Relaxed structures: Im-3m Na(110) on Cmcm CaTi2O4(001)

5 cells of Na(110) on 4 of CaTi2O4(001), with [1-13] along [310]; the film is strained by −0.1% and −3.6% in the plane and +1.7% along its normal. The learned potential PET-MAD placed the film on the substrate, for up to three pairs of terminations. DFT then relaxed up to 6 Å on each side of the interface, with the rest of the substrate held and the rest of the film rigid, and the same atoms of each slab alone.

The interface (Ca12Na20O48Ti24), relaxed in r2SCAN+rVV10:
104
Lattice="4.6051 4.8498 0 -7.6752 4.8498 0 0 0 38.4" pbc="T T F"
Ca 0.004 1.045 7.086
O -6.138 4.346 7.06
O -3.068 4.346 7.06
O 0.003 4.346 7.06
O 3.073 4.346 7.06
Ca -4.601 5.895 7.086
Ca -1.531 5.895 7.086
Ca 1.539 5.895 7.086
O -1.533 2.244 8.323
O 1.537 2.244 8.323
O -3.068 7.094 8.323
O 0.002 7.094 8.323
Ti -3.065 3.652 8.769
Ti 0.005 3.652 8.769
Ti 3.075 3.652 8.769
Ti -1.53 8.502 8.769
O -7.672 4.849 9.463
O -4.602 4.849 9.463
O -1.532 4.849 9.463
O 1.538 4.849 9.463
Ti -1.533 1.206 10.105
Ti -6.138 6.056 10.105
Ti -3.068 6.056 10.105
Ti 0.002 6.056 10.105
O -3.069 2.586 10.505
O 0.001 2.586 10.505
O -4.604 7.436 10.505
O -1.534 7.436 10.505
Ca -4.605 3.679 11.934
Ca -1.535 3.679 11.934
Ca 1.535 3.679 11.934
O -6.14 5.444 11.934
O -3.07 5.444 11.934
O 0 5.444 11.934
O 3.07 5.444 11.934
Ca -3.07 8.528 11.934
O -3.07 2.589 13.37
O 0 2.589 13.37
O -4.605 7.438 13.37
O -1.535 7.438 13.37
Ti -1.535 1.2 13.799
Ti -6.14 6.05 13.799
Ti -3.07 6.05 13.799
Ti 0 6.05 13.799
O 0 0 14.441
O -4.605 4.85 14.441
O -1.535 4.85 14.441
O 1.535 4.85 14.441
Ti -3.07 3.65 15.084
Ti 0 3.65 15.084
Ti 3.07 3.65 15.084
Ti -1.535 8.499 15.084
O -1.535 2.261 15.513
O 1.535 2.261 15.513
O -3.07 7.111 15.513
O 0 7.111 15.513
Ca 0.002 1.15 16.924
O -6.141 4.265 16.925
O -3.071 4.267 16.92
O -0.002 4.263 16.917
O 3.073 4.258 16.926
Ca -4.605 6.013 16.939
Ca -1.539 6.011 16.932
Ca 1.536 6 16.921
O -1.533 2.283 18.305
O 1.536 2.298 18.329
O -3.068 7.156 18.341
O -0.004 7.152 18.305
Ti -3.087 3.669 18.821
Ti -0.005 3.665 18.818
Ti 3.071 3.662 18.847
Ti -1.518 8.515 18.843
O -4.597 4.938 19.347
O -1.545 4.916 19.346
O 0.013 0.051 19.427
O 1.526 4.901 19.384
Ti 0.004 6.128 19.947
Ti -1.547 1.3 19.958
Ti -6.136 6.142 19.98
Ti -3.057 6.134 19.992
O -3.061 2.53 20.481
O -0.028 2.558 20.523
O -1.529 7.398 20.54
O -4.605 7.404 20.586
Na -3.038 8.698 21.896
Na 1.413 3.639 22.012
Na -1.772 3.418 22.148
Na -0.609 7.032 22.754
Na -4.447 5.706 23.022
Na 2.013 5.665 25.078
Na 0.742 1.763 25.332
Na -1.373 4.782 25.464
Na -3.446 7.761 25.582
Na -4.665 3.76 25.782
Na -1.947 2.817 28.416
Na 1.43 3.787 28.416
Na -7.473 4.757 28.416
Na -4.096 5.727 28.416
Na -0.719 6.697 28.416
Na 0.819 1.849 31.367
Na -4.707 3.789 31.367
Na -1.33 4.759 31.367
Na 2.047 5.729 31.367
Na -3.479 7.668 31.367

The strained slab of Im-3m Na(110) alone (Na20), relaxed in r2SCAN+rVV10:
20
Lattice="4.6051 4.8498 0 -7.6752 4.8498 0 0 0 22.4" pbc="T T F"
Na -1.86 2.809 6.768
Na 1.519 3.779 6.754
Na -7.39 4.75 6.76
Na -4.016 5.721 6.783
Na -0.64 6.692 6.777
Na 0.903 1.835 9.714
Na -4.629 3.775 9.719
Na -1.248 4.748 9.72
Na 2.127 5.716 9.718
Na -3.394 7.664 9.717
Na -1.944 2.801 12.695
Na 1.433 3.771 12.695
Na -7.47 4.741 12.695
Na -4.093 5.711 12.695
Na -0.716 6.681 12.695
Na 0.822 1.833 15.646
Na -4.704 3.772 15.646
Na -1.327 4.742 15.646
Na 2.05 5.712 15.646
Na -3.476 7.652 15.646

The interface (Ca12Na20O48Ti24), relaxed in r2SCAN+rVV10:
104
Lattice="4.6051 4.8498 0 -7.6752 4.8498 0 0 0 38.4" pbc="T T F"
O -3.072 2.514 6.621
O -0.002 2.514 6.621
O -4.607 7.363 6.621
O -1.537 7.363 6.621
Ti -1.536 1.379 7.201
Ti -6.141 6.229 7.201
Ti -3.071 6.229 7.201
Ti -0.001 6.229 7.201
O -0.001 0.096 7.699
O -4.606 4.946 7.699
O -1.536 4.946 7.699
O 1.534 4.946 7.699
Ti -3.068 3.697 8.242
Ti 0.002 3.697 8.242
Ti 3.072 3.697 8.242
Ti -1.533 8.547 8.242
O -1.535 2.293 8.807
O 1.535 2.293 8.807
O -3.07 7.143 8.807
O 0 7.143 8.807
Ca 0.001 1.144 10.188
O -6.141 4.255 10.151
O -3.071 4.255 10.151
O -0.001 4.255 10.151
O 3.069 4.255 10.151
Ca -4.604 5.994 10.188
Ca -1.534 5.994 10.188
Ca 1.536 5.993 10.188
O -1.535 2.261 11.578
O 1.535 2.261 11.578
O -3.07 7.111 11.578
O 0 7.111 11.578
Ti -3.07 3.65 12.007
Ti 0 3.65 12.007
Ti 3.07 3.65 12.007
Ti -1.535 8.499 12.007
O 0 0 12.649
O -4.605 4.85 12.649
O -1.535 4.85 12.649
O 1.535 4.85 12.649
Ti -1.535 1.2 13.292
Ti -6.14 6.05 13.292
Ti -3.07 6.05 13.292
Ti 0 6.05 13.292
O -3.07 2.589 13.72
O 0 2.589 13.72
O -4.605 7.438 13.72
O -1.535 7.438 13.72
Ca -4.605 3.679 15.156
Ca -1.535 3.679 15.156
Ca 1.535 3.679 15.156
O -6.14 5.444 15.156
O -3.07 5.444 15.156
O 0 5.444 15.156
O 3.07 5.444 15.156
Ca -3.07 8.528 15.156
O -3.075 2.569 16.594
O -0.003 2.573 16.588
O -4.604 7.426 16.587
O -1.536 7.415 16.579
Ti -1.54 1.207 17.002
Ti -6.138 6.061 16.994
Ti -3.069 6.058 16.997
Ti -0.006 6.056 16.999
O -4.6 4.82 17.558
O -1.545 4.824 17.596
O 1.528 4.83 17.614
O -3.064 9.68 17.593
Ti -3.08 3.664 18.334
Ti -0.013 3.655 18.323
Ti 3.075 3.663 18.315
Ti -1.52 8.516 18.32
O 1.535 2.253 18.749
O -1.54 2.244 18.762
O -3.064 7.103 18.752
O -0.004 7.094 18.762
O -3.107 4.337 20.042
O -0.034 4.307 20.047
O -6.095 4.367 19.981
Ca 1.531 5.903 20.037
Ca 0.014 1.077 20.07
O 3.077 4.297 20.052
Ca -4.607 6.028 20.132
Ca -1.55 5.964 20.091
Na -3.802 3.533 22.286
Na -0.357 3.74 22.372
Na 3.052 4.117 22.505
Na -2.331 6.777 23.545
Na -6.098 5.76 23.559
Na 0.313 5.73 25.576
Na -0.993 1.862 25.692
Na -3.161 4.659 26.01
Na 2.475 2.918 26.076
Na -1.874 8.648 26.283
Na -3.713 2.822 28.891
Na -0.336 3.792 28.891
Na 3.041 4.762 28.891
Na -5.862 5.732 28.891
Na -2.485 6.702 28.891
Na -0.947 1.854 31.842
Na 2.43 2.824 31.842
Na -3.097 4.764 31.842
Na 0.281 5.734 31.842
Na -1.868 8.644 31.842
